Relaxed structures from a DFT study of these cases:
- Ir (Fm-3m)
- pseudomorphic Ir on bare TiC(100)

They can include metastable forms and reference structures, such as a clean host or a free molecule. Learned potentials proposed many of the starting structures, and made any amorphous part.

Whole layers (C4IrTi4), relaxed in r2SCAN+rVV10 with the first 4 atoms held:
9
Lattice="2.5421 -1.6947 0 1.6947 2.5421 0 0 0 28.5" pbc="T T F"
Ti 0 0 2
C 2.118 0.424 2
C 0 0 4.16
Ti 2.118 0.424 4.16
Ti 0 0 6.307
C 2.118 0.424 6.307
C 0 0 8.408
Ti 2.118 0.424 8.442
Ir 0 0 10.31

Whole layers (C4IrTi4, net moment 0.9 μB), relaxed in r2SCAN+rVV10 with the first 4 atoms held:
9
Lattice="2.5421 -1.6947 0 1.6947 2.5421 0 0 0 28.5" pbc="T T F"
Ti 0 0 2
C 2.118 0.424 2
C 0 0 4.16
Ti 2.118 0.424 4.16
Ti 0 0 6.31
C 2.118 0.424 6.29
C 0 0 8.502
Ti 2.118 0.424 8.502
Ir 2.118 0.424 10.812

Whole layers (C4IrTi4, net moment 0.8 μB), relaxed in r2SCAN+rVV10 with the first 4 atoms held:
9
Lattice="2.5421 -1.6947 0 1.6947 2.5421 0 0 0 28.5" pbc="T T F"
Ti 0 0 2
C 2.118 0.424 2
C 0 0 4.16
Ti 2.118 0.424 4.16
Ti 0.002 0.002 6.275
C 2.12 0.426 6.307
Ti 2.121 0.427 8.386
C 0.002 0.003 8.787
Ir 1.273 -0.844 10.315

Whole layers (C4IrTi4), relaxed in PBEsol with the first 4 atoms held:
9
Lattice="2.5421 -1.6947 0 1.6947 2.5421 0 0 0 28.5" pbc="T T F"
Ti 0 0 2
C 2.118 0.424 2
C 0 0 4.16
Ti 2.118 0.424 4.16
Ti 0 0 6.283
C 2.118 0.424 6.287
C 0 0 8.373
Ti 2.118 0.424 8.406
Ir 0 0 10.262

Whole layers (C4IrTi4), relaxed in rev-vdW-DF2 with the first 4 atoms held:
9
Lattice="2.5421 -1.6947 0 1.6947 2.5421 0 0 0 28.5" pbc="T T F"
Ti 0 0 2
C 2.118 0.424 2
C 0 0 4.16
Ti 2.118 0.424 4.16
Ti 0 0 6.304
C 2.118 0.424 6.305
C 0 0 8.409
Ti 2.118 0.424 8.443
Ir 0 0 10.32

Whole layers (C4IrTi4), relaxed in RPBE with the first 4 atoms held:
9
Lattice="2.5421 -1.6947 0 1.6947 2.5421 0 0 0 28.5" pbc="T T F"
Ti 0 0 2
C 2.118 0.424 2
C 0 0 4.16
Ti 2.118 0.424 4.16
Ti 0 0 6.335
C 2.118 0.424 6.336
C 0 0 8.476
Ti 2.118 0.424 8.498
Ir 0 0 10.4

Whole layers (C4Ir2Ti4), relaxed in r2SCAN+rVV10 with the first 4 atoms held:
10
Lattice="2.5421 -1.6947 0 1.6947 2.5421 0 0 0 28.5" pbc="T T F"
Ti 0 0 2
C 2.118 0.424 2
C 0 0 4.16
Ti 2.118 0.424 4.16
Ti 0 0 6.293
C 2.118 0.424 6.317
Ti 2.118 0.424 8.406
C 0 0 8.457
Ir 0 0 10.45
Ir 2.118 0.424 11.873

Whole layers (C4Ir2Ti4), relaxed in r2SCAN+rVV10 with the first 4 atoms held:
10
Lattice="2.5421 -1.6947 0 1.6947 2.5421 0 0 0 28.5" pbc="T T F"
Ti 0 0 2
C 2.118 0.424 2
C 0 0 4.16
Ti 2.118 0.424 4.16
Ti 0 0 6.276
C 2.118 0.424 6.315
Ti 2.119 0.424 8.377
C 0 0 8.696
Ir 1.274 -0.85 10.504
Ir 0.851 1.268 11.89

Whole layers (C4Ir2Ti4), relaxed in r2SCAN+rVV10 with the first 4 atoms held:
10
Lattice="2.5421 -1.6947 0 1.6947 2.5421 0 0 0 28.5" pbc="T T F"
Ti 0 0 2
C 2.118 0.424 2
C 0 0 4.16
Ti 2.118 0.424 4.16
Ti 0 0 6.299
C 2.118 0.424 6.313
Ti 2.118 0.424 8.441
C 0 0 8.513
Ir 2.118 0.424 11.058
Ir 0 0 12.319

Whole layers (C4Ir2Ti4), relaxed in PBEsol with the first 4 atoms held:
10
Lattice="2.5421 -1.6947 0 1.6947 2.5421 0 0 0 28.5" pbc="T T F"
Ti 0 0 2
C 2.118 0.424 2
C 0 0 4.16
Ti 2.118 0.424 4.16
Ti 0 0 6.273
C 2.118 0.424 6.295
C 0 0 8.419
Ti 2.118 0.424 8.372
Ir 0 0 10.399
Ir 2.118 0.424 11.823

Whole layers (C4Ir2Ti4), relaxed in rev-vdW-DF2 with the first 4 atoms held:
10
Lattice="2.5421 -1.6947 0 1.6947 2.5421 0 0 0 28.5" pbc="T T F"
Ti 0 0 2
C 2.118 0.424 2
C 0 0 4.16
Ti 2.118 0.424 4.16
Ti 0 0 6.292
C 2.118 0.424 6.314
Ti 2.118 0.424 8.409
C 0 0 8.454
Ir 0 0 10.45
Ir 2.118 0.424 11.923

Whole layers (C4Ir2Ti4), relaxed in RPBE with the first 4 atoms held:
10
Lattice="2.5421 -1.6947 0 1.6947 2.5421 0 0 0 28.5" pbc="T T F"
Ti 0 0 2
C 2.118 0.424 2
C 0 0 4.16
Ti 2.118 0.424 4.16
Ti 0 0 6.322
C 2.118 0.424 6.347
C 0 0 8.524
Ti 2.118 0.424 8.466
Ir 0 0 10.536
Ir 2.118 0.424 12.047

Whole layers (C4Ir3Ti4, net moment 0.3 μB), relaxed in r2SCAN+rVV10 with the first 4 atoms held:
11
Lattice="2.5421 -1.6947 0 1.6947 2.5421 0 0 0 28.5" pbc="T T F"
Ti 0 0 2
C 2.118 0.424 2
C 0 0 4.16
Ti 2.118 0.424 4.16
Ti 0 0 6.301
C 2.118 0.424 6.316
C 0 0 8.431
Ti 2.118 0.424 8.414
Ir 2.542 -1.694 10.402
Ir 2.118 0.424 11.972
Ir 0 0 13.352

Whole layers (C4Ir3Ti4), relaxed in r2SCAN+rVV10 with the first 4 atoms held:
11
Lattice="2.5421 -1.6947 0 1.6947 2.5421 0 0 0 28.5" pbc="T T F"
Ti 0 0 2
C 2.118 0.424 2
C 0 0 4.16
Ti 2.118 0.424 4.16
C 2.118 0.424 6.307
Ti 1.695 2.542 6.284
Ti 2.118 0.423 8.372
C 0 0 8.667
Ir 2.965 1.694 10.478
Ir 0.847 1.27 12.113
Ir 2.965 1.694 13.524

Whole layers (C4Ir3Ti4), relaxed in PBEsol with the first 4 atoms held:
11
Lattice="2.5421 -1.6947 0 1.6947 2.5421 0 0 0 28.5" pbc="T T F"
Ti 0 0 2
C 2.118 0.424 2
C 0 0 4.16
Ti 2.118 0.424 4.16
Ti 0 0 6.28
C 2.118 0.424 6.295
C 0 0 8.396
Ti 2.118 0.424 8.376
Ir 0 0 10.355
Ir 2.118 0.424 11.915
Ir 0 0 13.291

Whole layers (C4Ir3Ti4), relaxed in rev-vdW-DF2 with the first 4 atoms held:
11
Lattice="2.5421 -1.6947 0 1.6947 2.5421 0 0 0 28.5" pbc="T T F"
Ti 0 0 2
C 2.118 0.424 2
C 0 0 4.16
Ti 2.118 0.424 4.16
Ti 0 0 6.3
C 2.118 0.424 6.313
C 0 0 8.431
Ti 2.118 0.424 8.417
Ir 0 0 10.409
Ir 2.118 0.424 12.054
Ir 0 0 13.506

Whole layers (C4Ir3Ti4), relaxed in RPBE with the first 4 atoms held:
11
Lattice="2.5421 -1.6947 0 1.6947 2.5421 0 0 0 28.5" pbc="T T F"
Ti 0 0 2
C 2.118 0.424 2
C 0 0 4.16
Ti 2.118 0.424 4.16
Ti 0 0 6.332
C 2.118 0.424 6.344
C 0 0 8.498
Ti 2.118 0.424 8.475
Ir 0 0 10.494
Ir 2.118 0.424 12.214
Ir 0 0 13.734
